Relaxed structures from a DFT study of an O vacancy near the interface of SiO2 on Si3N4

They can include metastable forms and reference structures, such as a clean host or a free molecule. Learned potentials proposed many of the starting structures, and made any amorphous part.

A periodic cell (H11N81O74Si97, charge +1, net moment 1 μB), relaxed in r2SCAN:
263
Lattice="11.3 0 0 0 11.3 0 0.0291 0.0511 25.4063" pbc="T T T"
O 6.299 10.108 0.132
Si 6.825 8.571 0.217
N 1.836 6.493 0.342
Si 3.208 9.72 0.305
O 10.442 10.545 0.306
O 8.979 5.88 0.38
N 10.71 7.842 0.408
Si 9.647 2.242 0.665
N 4.169 8.349 0.824
O 4.989 5.934 0.864
N 1.654 9.278 0.86
O 11.08 2.956 0.95
Si 1.158 2.03 1.051
Si 6.108 4.79 1.093
N 3.775 11.132 1.09
N 8.296 3.07 1.242
Si 3.489 3.822 1.324
Si 5.505 10.882 1.272
Si 10.018 6.593 1.39
N 6.258 1.015 1.6
O 2.558 2.54 1.691
N 5.092 3.497 1.745
N 9.276 0.863 1.832
N 6.634 7.946 1.834
Si 10.623 11.1 1.848
Si 7.77 1.567 2.032
N 11.226 5.511 1.985
Si 1.553 6.137 1.95
N 0.667 0.877 2.198
N 2.729 4.961 2.335
N 7.118 5.253 2.437
Si 5.026 8.389 2.369
Si 1.307 9.188 2.563
Si 5.523 2.132 2.722
Si 8.042 3.856 2.747
N 10.98 9.763 2.848
N 5.208 10.029 2.799
Si 7.407 6.896 2.929
N 9.159 7.066 2.919
H 10.271 9.041 2.92
Si 3.763 11.001 2.883
N 1.492 7.542 3.068
N 7.098 2.515 3.387
Si 10.994 4.622 3.429
H 3.699 6.802 3.471
N 2.382 10.176 3.506
N 4.314 1.245 3.639
N 0.878 3.428 3.742
N 9.483 3.874 3.698
N 4.437 7.453 3.702
H 9.688 1.522 3.848
Si 0.704 1.693 3.816
Si 2.392 4.237 3.844
N 10.458 1.312 4.462
N 11.189 5.992 4.642
Si 9.702 6.738 4.552
N 6.876 7.234 4.606
N 2.439 5.663 4.731
Si 1.376 6.922 4.712
N 1.948 1.137 4.898
N 3.435 3.511 4.992
Si 3.522 1.847 5.103
Si 1.893 10.706 5.089
H 7.407 2.382 5.191
Si 5.261 7.152 5.175
N 8.553 5.515 5.283
Si 9.053 3.889 5.395
N 0.33 10.39 5.672
Si 10.287 0.296 5.77
N 8.048 2.652 5.949
N 9.283 7.783 5.866
Si 3.311 4.969 5.965
N 4.875 5.638 6.046
Si 7.826 6.836 5.996
N 1.866 7.703 6.2
N 3.083 10.14 6.228
H 10.928 4.891 6.275
N 8.919 10.679 6.273
H 5.558 10.663 6.428
N 5.092 8.256 6.541
N 10.214 4.237 6.596
N 4.175 1.527 6.683
Si 3.371 8.52 6.78
Si 9.31 9.096 6.915
Si 4.285 11.126 6.973
N 10.747 0.861 7.289
N 2.272 5.171 7.368
N 7.011 6.544 7.443
Si 0.372 10.643 7.374
Si 5.793 5.256 7.466
Si 7.451 2.472 7.552
N 6.06 3.532 7.654
Si 1.833 6.803 7.734
N 7.708 9.157 7.758
Si 7.983 10.899 7.757
N 6.793 0.863 7.922
Si 6.335 8.137 7.879
N 10.766 9.3 7.958
N 1.635 0.22 8.15
Si 4.659 2.542 8.089
N 0.556 3.183 8.243
Si 10.228 3.811 8.254
N 3.182 7.689 8.31
Si 0.525 1.5 8.399
N 8.916 2.728 8.496
Si 1.951 4.077 8.633
N 4.215 10.84 8.7
N 3.241 3.078 8.876
N 4.897 5.534 8.874
N 0.591 6.964 8.936
Si 5.657 0.371 9.248
N 8.885 11.185 9.191
Si 0.245 8.618 9.31
Si 2.595 10.972 9.445
Si 4.293 7.018 9.454
N 5.615 8.149 9.477
Si 9.399 1.485 9.602
N 10.193 4.906 9.555
H 5.26 4.98 9.643
N 5.086 1.863 9.709
N 1.697 9.552 9.872
N 11.092 1.31 9.966
H 9.335 4.907 10.09
N 1.683 4.824 10.166
Si 0.237 5.762 10.202
N 6.473 10.65 10.296
Si 3.559 2.302 10.428
N 2.409 0.998 10.676
Si 8.054 11.189 10.687
N 10.895 8.7 10.89
Si 5.86 9.149 10.86
N 8.431 1.596 10.99
N 3.835 6.506 11.037
H 8.781 7.071 11.037
Si 0.644 0.879 11.385
Si 2.907 5.028 11.36
Si 1.166 9.225 11.476
N 3.662 3.489 11.71
N 11.149 6.264 11.832
Si 9.956 7.561 11.771
O 7.037 8.755 11.94
N 4.453 9.194 11.913
N 8.7 10.77 12.24
Si 3.749 7.655 12.325
N 0.937 10.692 12.28
N 2.019 8.021 12.405
Si 9.075 1.186 12.507
N 10.777 1.617 12.598
O 2.205 5.418 12.783
O 5.603 4.763 12.916
Si 1.131 6.623 12.943
Si 7.428 9.956 13.016
N 6.079 11.083 13.034
Si 4.531 3.559 13.257
N 9.609 8.182 13.325
Si 4.6 10.266 13.325
H 10.188 8.99 13.532
O 3.25 11.15 13.527
O 5.41 2.262 13.592
O 8.038 1.648 13.691
N 4.646 7.069 13.751
Si 1.689 10.763 13.812
Si 6.006 5.981 13.909
O 7.454 6.773 13.892
Si 6.5 1.16 13.971
Si 0.112 1.91 14.141
O 1.211 3.085 14.171
O 0.816 6.89 14.52
Si 8.409 7.961 14.529
O 0.892 0.575 14.633
O 3.605 3.77 14.615
O 1.511 9.433 14.68
N 7.562 9.461 14.661
N 4.838 9.563 14.905
O 10.261 2.228 15.207
Si 4.509 7.932 15.248
O 6.188 5.172 15.313
Si 2.252 3.302 15.414
O 6.377 0.544 15.482
Si 1.519 8.028 15.466
Si 6.276 10.203 15.65
O 3.04 7.63 15.832
O 9.123 7.786 15.964
O 2.436 1.88 16.229
O 5.633 7.414 16.325
O 1.52 4.365 16.45
Si 6.332 5.98 16.705
Si 10.241 2.014 16.806
O 10.504 5.797 16.807
O 0.807 8.248 16.889
O 8.752 1.553 17.157
Si 9.307 6.795 17.227
O 0.089 0.984 17.258
O 7.828 6.107 17.318
O 6.15 9.967 17.259
Si 1.695 0.914 17.363
Si 0.208 4.677 17.4
O 1.966 10.589 17.472
O 10.575 3.379 17.57
O 5.476 5.142 17.747
Si 1.203 9.278 18.095
O 4.697 2.794 18.347
Si 7.981 1.791 18.549
O 7.29 3.259 18.592
Si 5.832 10.779 18.635
O 6.84 0.707 18.721
O 2.265 1.594 18.723
Si 5.81 3.912 18.723
O 9.673 7.508 18.65
O 11.073 9.727 18.721
O 4.376 0.172 18.773
O 0.596 5.136 18.888
Si 3.832 1.662 19.121
O 2.08 8.438 19.202
Si 9.978 8.846 19.534
O 9.064 1.496 19.707
O 8.555 9.56 19.793
O 6.03 9.85 19.955
O 3.827 6.569 20.148
O 5.727 4.613 20.175
Si 0.731 4.995 20.491
Si 2.505 7.48 20.457
O 3.933 2.155 20.658
O 1.824 3.822 20.716
O 1.318 6.458 20.928
Si 7.368 9.845 20.875
Si 4.819 5.626 21.04
O 10.629 8.731 21.03
Si 8.991 0.987 21.24
O 10.643 4.575 21.281
Si 3.127 3.272 21.497
O 7.686 11.326 21.509
O 10.262 0.054 21.604
O 2.922 8.427 21.727
O 9.003 2.399 22.04
O 3.961 4.597 21.963
O 5.736 6.555 21.969
O 7.245 8.719 22.041
Si 10.853 9.94 22.114
O 1.132 10.241 22.36
Si 10.05 3.575 22.456
O 2.68 2.488 22.812
Si 6.763 7.4 22.875
Si 2.209 9.194 22.949
O 11.315 2.769 23.031
O 8.045 6.484 23.287
O 10.141 9.422 23.471
Si 1.452 3.017 23.688
O 9.303 4.33 23.692
O 1.548 4.695 23.752
O 1.322 8.107 23.778
O 3.233 9.812 24.06
Si 8.3 5.357 24.435
N 6.021 7.734 24.387
Si 2.694 5.586 24.562
H 9.583 1.777 24.71
O 1.527 1.932 24.904
O 6.887 4.765 25.028
Si 9.92 9.221 25.049
Si 4.589 7.093 25.127
O 3.419 4.246 25.182
O 8.401 8.8 25.283
Si 1.072 7.985 25.368

A periodic cell (H11N81O74Si97, charge +1, net moment 1 μB), relaxed in r2SCAN:
263
Lattice="11.3 0 0 0 11.3 0 0.0291 0.0511 25.4063" pbc="T T T"
O 8.407 8.821 0.006
O 6.286 10.116 0.139
Si 1.086 7.877 0.172
Si 6.858 8.595 0.257
Si 3.206 9.731 0.341
O 10.503 10.58 0.301
O 8.973 5.911 0.381
N 10.707 7.874 0.475
Si 9.653 2.241 0.633
O 11.116 2.934 0.825
O 4.99 5.926 0.856
N 4.147 8.344 0.865
N 1.659 9.335 0.927
Si 1.177 2 1.022
Si 3.546 3.87 1.141
Si 6.123 4.816 1.111
N 3.787 11.155 1.098
N 8.33 3.094 1.234
Si 5.515 10.914 1.275
Si 9.997 6.629 1.408
O 2.574 2.617 1.544
N 6.27 1.054 1.583
N 9.293 0.885 1.828
N 5.091 3.549 1.777
Si 1.533 6.326 1.803
Si 10.646 11.133 1.849
N 11.244 5.563 1.927
N 6.633 7.964 1.863
Si 7.785 1.595 2.024
N 2.698 5.061 2.071
N 0.685 0.918 2.222
N 7.146 5.275 2.44
Si 5.032 8.423 2.386
Si 1.313 9.26 2.616
Si 5.533 2.173 2.712
Si 8.075 3.88 2.736
N 5.229 10.065 2.807
Si 7.413 6.915 2.949
N 9.162 7.081 2.943
N 10.979 9.827 2.886
Si 3.784 11.033 2.889
H 10.278 9.097 2.958
N 1.483 7.617 3.093
N 7.12 2.544 3.375
Si 11.038 4.666 3.375
H 3.669 6.897 3.514
N 2.403 10.237 3.536
N 4.325 1.274 3.619
N 0.938 3.478 3.637
Si 2.456 4.311 3.644
N 9.525 3.911 3.673
N 4.448 7.505 3.724
H 9.723 1.533 3.835
Si 0.727 1.754 3.815
N 10.481 1.394 4.487
N 2.493 5.703 4.596
N 11.218 6.001 4.621
Si 9.725 6.742 4.561
N 6.89 7.239 4.622
Si 1.397 6.941 4.679
N 3.474 3.56 4.845
N 1.957 1.198 4.913
Si 3.535 1.904 5.061
Si 1.907 10.764 5.108
H 7.424 2.403 5.179
Si 5.274 7.18 5.183
N 8.581 5.516 5.295
Si 9.092 3.889 5.371
N 0.344 10.432 5.674
Si 10.303 0.335 5.769
N 8.069 2.666 5.937
Si 3.314 4.982 5.862
N 9.301 7.784 5.877
N 4.869 5.662 6.033
Si 7.843 6.836 6.004
N 1.899 7.697 6.178
N 3.083 10.167 6.244
H 10.973 4.878 6.257
N 8.937 10.699 6.263
H 5.556 10.71 6.4
N 5.104 8.286 6.546
N 10.246 4.239 6.58
N 4.177 1.579 6.656
Si 3.382 8.54 6.777
Si 9.321 9.112 6.907
Si 4.287 11.171 6.957
N 10.747 0.882 7.302
N 2.274 5.161 7.289
N 7.01 6.557 7.443
Si 0.374 10.665 7.376
Si 7.465 2.494 7.537
Si 5.785 5.274 7.453
N 6.073 3.553 7.641
Si 1.854 6.798 7.7
N 7.717 9.175 7.747
Si 7.993 10.916 7.744
N 6.803 0.882 7.913
Si 6.343 8.155 7.873
N 10.777 9.315 7.953
Si 4.673 2.566 8.077
N 1.639 0.236 8.154
N 0.571 3.196 8.24
Si 10.243 3.823 8.241
N 3.191 7.687 8.302
Si 0.535 1.518 8.407
N 8.926 2.746 8.491
Si 1.972 4.093 8.592
N 4.224 10.871 8.685
N 3.253 3.09 8.867
N 4.894 5.541 8.869
N 0.607 6.97 8.906
Si 5.668 0.39 9.239
N 8.891 11.197 9.184
Si 0.262 8.62 9.294
Si 2.606 10.984 9.439
N 10.209 4.92 9.54
Si 4.301 7.027 9.452
N 5.62 8.162 9.474
Si 9.405 1.497 9.594
H 5.276 4.992 9.632
N 5.101 1.884 9.702
N 1.712 9.557 9.868
N 11.097 1.327 9.972
N 1.715 4.852 10.129
H 9.356 4.915 10.081
Si 0.257 5.773 10.176
N 6.474 10.661 10.295
Si 3.567 2.312 10.416
N 2.419 1.006 10.676
Si 8.059 11.196 10.678
N 10.908 8.694 10.879
Si 5.867 9.154 10.858
N 8.435 1.602 10.982
N 3.858 6.511 11.044
H 8.792 7.064 11.018
Si 2.922 5.035 11.345
Si 0.648 0.886 11.386
Si 1.175 9.227 11.467
N 3.662 3.49 11.709
N 11.165 6.262 11.814
Si 9.966 7.552 11.755
O 7.048 8.751 11.933
N 4.467 9.187 11.925
N 8.703 10.775 12.235
Si 3.759 7.652 12.336
N 0.94 10.693 12.276
N 2.027 8.024 12.407
Si 9.071 1.192 12.5
N 10.774 1.615 12.607
O 2.211 5.413 12.769
Si 1.139 6.62 12.933
O 5.584 4.742 12.982
Si 7.44 9.948 13.01
N 6.085 11.07 13.041
Si 4.502 3.536 13.271
N 9.596 8.149 13.318
Si 4.606 10.256 13.333
H 10.186 8.946 13.544
O 3.248 11.126 13.541
O 5.381 2.236 13.597
O 8.025 1.661 13.674
N 4.632 7.066 13.785
Si 1.682 10.752 13.811
Si 6.497 1.156 13.965
Si 5.971 5.96 13.976
O 7.429 6.735 13.963
Si 0.082 1.891 14.162
O 1.138 3.103 14.24
O 0.823 6.878 14.514
Si 8.405 7.938 14.537
O 0.899 0.572 14.636
O 3.567 3.721 14.628
O 1.475 9.429 14.688
N 7.573 9.447 14.656
N 4.847 9.563 14.92
O 10.208 2.142 15.225
Si 4.498 7.94 15.278
Si 2.219 3.287 15.449
O 6.098 5.166 15.403
O 6.396 0.542 15.481
Si 1.5 8.022 15.47
Si 6.295 10.2 15.642
O 3.024 7.654 15.857
O 9.133 7.779 15.97
O 2.372 1.862 16.274
O 5.601 7.42 16.382
O 1.545 4.38 16.495
Si 10.199 1.992 16.829
O 10.501 5.784 16.824
Si 6.303 5.993 16.777
O 0.778 8.22 16.895
O 8.688 1.64 17.218
Si 9.305 6.788 17.234
O 0.024 0.935 17.296
O 7.826 6.101 17.319
O 6.196 9.966 17.254
Si 1.633 0.872 17.391
Si 0.21 4.669 17.414
O 1.923 10.551 17.514
O 10.601 3.357 17.556
O 5.506 5.212 17.92
Si 1.165 9.225 18.123
O 4.643 2.797 18.305
Si 7.935 1.814 18.628
Si 5.828 10.766 18.62
O 4.359 0.15 18.7
O 9.661 7.478 18.672
O 11.042 9.693 18.747
O 6.799 0.718 18.757
O 2.227 1.552 18.75
O 7.214 3.27 18.775
Si 5.719 3.902 18.821
O 0.557 5.1 18.924
Si 3.811 1.628 19.066
O 2.011 8.343 19.234
Si 9.947 8.816 19.563
O 9.032 1.465 19.756
O 8.516 9.521 19.8
O 5.99 9.828 19.937
O 5.421 4.446 20.325
O 3.685 6.468 20.352
Si 0.668 4.939 20.521
O 3.951 2.109 20.62
Si 2.373 7.444 20.555
O 1.839 3.815 20.714
Si 7.318 9.79 20.874
O 1.189 6.404 21.008
O 10.593 8.709 21.061
Si 4.706 5.572 21.217
Si 8.932 0.932 21.284
O 10.619 4.44 21.314
Si 3.028 3.08 21.486
O 7.633 11.262 21.528
O 10.218 11.319 21.642
O 2.774 8.421 21.774
O 7.176 8.638 22.006
O 8.883 2.349 22.084
O 5.75 6.419 22.053
O 3.811 4.462 22.247
Si 10.799 9.902 22.173
Si 9.982 3.476 22.499
O 1.057 10.172 22.505
O 2.528 2.163 22.68
Si 6.759 7.357 22.928
O 11.201 2.57 23.036
Si 2.137 9.104 23.088
O 8.065 6.452 23.282
O 10.039 9.386 23.496
Si 1.358 2.683 23.662
O 9.312 4.293 23.731
O 1.629 4.319 23.778
Si 3.143 4.97 23.862
O 1.269 8.05 23.975
N 3.516 6.525 24.061
O 3.207 9.795 24.101
N 6.084 7.741 24.444
Si 8.309 5.346 24.456
H 9.51 1.745 24.7
O 1.492 1.651 24.894
O 3.778 3.932 24.942
O 6.896 4.757 25.038
Si 4.61 7.122 25.145
Si 9.952 9.241 25.094

A periodic cell (H11N81O74Si97, charge +2), relaxed in HSE06:
263
Lattice="11.3 0 0 0 11.3 0 0.0291 0.0511 25.4063" pbc="T T T"
O 6.306 10.225 0.115
Si 7.044 8.815 0.239
O 9.027 5.928 0.279
N 1.854 6.466 0.282
O 8.569 9.096 0.289
Si 3.24 9.709 0.305
O 10.677 10.666 0.326
Si 5.29 7.261 0.384
N 10.765 7.87 0.403
Si 9.612 2.232 0.663
O 5.045 5.739 0.673
O 11.078 2.907 0.899
N 1.709 9.234 0.861
Si 1.121 1.943 1.008
Si 6.238 4.63 1.007
N 4.187 8.379 0.954
N 3.789 11.134 1.087
Si 3.524 3.818 1.244
N 8.298 3.092 1.306
Si 5.51 10.964 1.282
O 2.553 2.543 1.435
Si 10.02 6.621 1.361
N 6.296 1.057 1.626
N 5.112 3.446 1.643
N 6.496 7.862 1.715
N 9.27 0.853 1.804
Si 10.659 11.152 1.914
N 11.246 5.525 1.951
Si 1.572 6.156 1.975
Si 7.798 1.592 2.108
N 0.713 0.886 2.247
N 2.742 4.935 2.265
N 7.122 5.242 2.371
Si 5.01 8.539 2.528
Si 1.33 9.199 2.565
Si 5.535 2.154 2.732
Si 8.066 3.886 2.83
N 9.127 7.113 2.827
N 11.006 9.76 2.834
N 5.274 10.155 2.834
Si 7.386 6.849 2.941
H 10.285 9.058 2.95
Si 3.756 11.066 2.89
N 1.53 7.547 3.06
N 7.084 2.555 3.426
Si 11.009 4.626 3.429
N 2.412 10.185 3.498
N 4.287 1.308 3.606
H 3.486 7.154 3.557
N 0.911 3.429 3.686
N 9.527 3.853 3.735
Si 0.725 1.703 3.844
Si 2.415 4.238 3.817
N 4.386 7.559 3.757
H 9.758 1.929 4.148
N 10.476 1.281 4.433
Si 9.655 6.74 4.486
N 6.801 7.382 4.514
N 11.164 6.021 4.583
N 2.432 5.669 4.68
Si 1.355 6.916 4.732
N 1.978 1.14 4.896
N 3.448 3.533 4.97
N 8.422 5.576 5.02
Si 3.53 1.873 5.121
Si 1.907 10.714 5.109
H 7.44 2.483 5.214
Si 5.243 7.203 5.201
Si 9.041 4.063 5.468
N 0.336 10.409 5.654
Si 10.291 0.306 5.776
N 9.259 7.794 5.789
Si 3.307 4.996 5.947
Si 7.787 6.865 5.878
N 8.091 2.743 5.959
N 4.873 5.659 6.004
N 1.878 7.688 6.2
N 3.092 10.136 6.224
N 8.927 10.68 6.255
H 10.777 5.145 6.447
H 5.564 10.674 6.402
N 5.086 8.279 6.562
N 4.193 1.535 6.67
N 10.124 4.415 6.694
Si 3.373 8.524 6.809
Si 9.306 9.086 6.878
Si 4.297 11.131 6.968
N 10.743 0.849 7.3
N 2.284 5.167 7.344
N 7.012 6.552 7.345
Si 5.805 5.262 7.423
Si 0.361 10.636 7.374
Si 7.487 2.489 7.554
N 6.077 3.539 7.631
Si 1.843 6.788 7.748
N 7.714 9.152 7.716
Si 7.994 10.895 7.745
N 6.809 0.869 7.9
Si 6.352 8.13 7.86
N 10.769 9.27 7.923
N 1.642 0.209 8.12
Si 4.691 2.548 8.088
N 0.587 3.166 8.229
Si 10.256 3.811 8.262
N 3.184 7.682 8.319
Si 0.542 1.499 8.401
N 8.948 2.71 8.496
Si 1.964 4.062 8.618
N 4.224 10.841 8.684
N 4.926 5.544 8.836
N 3.274 3.086 8.863
N 0.587 6.945 8.924
Si 5.675 0.366 9.23
N 8.894 11.158 9.176
Si 0.241 8.6 9.294
Si 4.32 7.012 9.446
Si 2.595 10.97 9.424
N 5.644 8.137 9.458
Si 9.421 1.455 9.581
N 10.231 4.859 9.609
H 5.289 4.978 9.594
N 5.103 1.856 9.692
N 1.692 9.547 9.845
N 11.103 1.273 9.955
N 1.727 4.838 10.143
H 9.416 4.778 10.2
Si 0.261 5.742 10.209
N 6.485 10.638 10.277
Si 3.571 2.296 10.408
N 2.415 0.995 10.646
Si 8.068 11.171 10.673
Si 5.891 9.132 10.847
N 10.911 8.676 10.882
N 8.451 1.57 10.967
N 3.883 6.488 11.029
H 8.809 7.029 11.036
Si 2.942 5.02 11.344
Si 0.657 0.859 11.366
Si 1.183 9.208 11.454
N 3.68 3.475 11.697
N 11.185 6.255 11.838
Si 9.977 7.533 11.77
O 7.076 8.739 11.914
N 4.493 9.161 11.902
N 8.723 10.756 12.224
Si 3.78 7.632 12.319
N 0.963 10.676 12.257
N 2.053 8.014 12.383
Si 9.093 1.17 12.484
N 10.798 1.593 12.583
O 2.245 5.417 12.767
Si 1.17 6.619 12.932
O 5.605 4.735 12.96
Si 7.461 9.931 12.999
N 6.109 11.052 13.017
Si 4.532 3.524 13.252
N 9.605 8.153 13.322
Si 4.631 10.237 13.302
H 10.19 8.953 13.54
O 3.285 11.12 13.488
O 5.411 2.226 13.566
O 8.048 1.643 13.653
N 4.652 7.052 13.765
Si 1.726 10.751 13.779
Si 6.52 1.142 13.937
O 7.447 6.738 13.94
Si 5.997 5.953 13.95
Si 0.12 1.88 14.13
O 1.162 3.102 14.215
O 0.856 6.896 14.508
Si 8.411 7.937 14.532
O 0.959 0.58 14.604
O 3.595 3.711 14.604
N 7.577 9.442 14.649
O 1.536 9.436 14.664
N 4.857 9.548 14.887
O 10.244 2.118 15.191
Si 4.521 7.926 15.254
Si 2.241 3.296 15.42
O 6.147 5.159 15.37
O 6.405 0.536 15.452
Si 1.541 8.039 15.454
Si 6.288 10.2 15.617
O 3.053 7.649 15.851
O 9.126 7.784 15.972
O 2.404 1.894 16.273
O 1.559 4.397 16.45
O 5.63 7.409 16.351
Si 6.33 5.983 16.745
Si 10.235 2 16.792
O 10.53 5.824 16.835
O 0.813 8.275 16.871
O 8.733 1.616 17.179
Si 9.311 6.799 17.233
O 6.13 9.988 17.231
O 0.07 0.975 17.295
O 7.841 6.103 17.325
Si 1.677 0.921 17.4
Si 0.233 4.682 17.372
O 10.601 3.387 17.495
O 1.957 10.6 17.529
O 5.522 5.175 17.855
Si 1.198 9.269 18.098
O 4.683 2.848 18.486
Si 7.966 1.796 18.572
Si 5.815 10.787 18.605
O 6.834 0.702 18.715
O 7.28 3.259 18.726
O 9.665 7.498 18.676
O 4.376 0.201 18.797
O 2.256 1.603 18.761
Si 5.817 3.948 18.84
O 11.08 9.696 18.766
O 0.62 5.082 18.884
Si 3.814 1.672 19.177
O 2.062 8.388 19.196
Si 9.97 8.828 19.559
O 9.051 1.431 19.713
O 8.543 9.533 19.817
O 6.004 9.821 19.908
O 5.719 4.646 20.307
O 3.802 6.548 20.253
Si 0.703 4.96 20.475
Si 2.465 7.461 20.465
O 3.87 2.112 20.743
O 1.772 3.792 20.799
Si 7.319 9.81 20.843
O 1.282 6.423 20.944
O 10.594 8.744 21.083
Si 8.899 0.95 21.24
O 10.61 4.513 21.249
Si 4.765 5.611 21.169
O 7.607 11.28 21.51
Si 3.069 3.234 21.564
O 10.173 0.05 21.674
O 2.864 8.453 21.709
O 8.82 2.397 21.995
O 7.18 8.676 22.015
O 3.879 4.562 22.057
O 5.591 6.544 22.204
Si 10.806 9.954 22.156
Si 9.972 3.483 22.356
O 1.086 10.27 22.428
O 11.167 2.469 22.797
O 2.588 2.45 22.886
Si 6.774 7.383 22.899
Si 2.195 9.217 22.944
O 8.049 6.421 23.198
O 10.108 9.453 23.544
Si 1.2 2.618 23.627
O 9.391 4.293 23.645
O 1.329 8.101 23.76
O 1.045 4.29 24.005
O 3.251 9.782 24.067
Si 8.377 5.325 24.355
N 6.312 7.827 24.52
H 9.475 1.822 24.695
Si 2.069 5.146 24.809
O 1.295 1.586 24.858
O 6.998 4.669 24.944
O 3.362 4.291 25.07
Si 10.084 9.357 25.14
Si 1.104 7.999 25.339
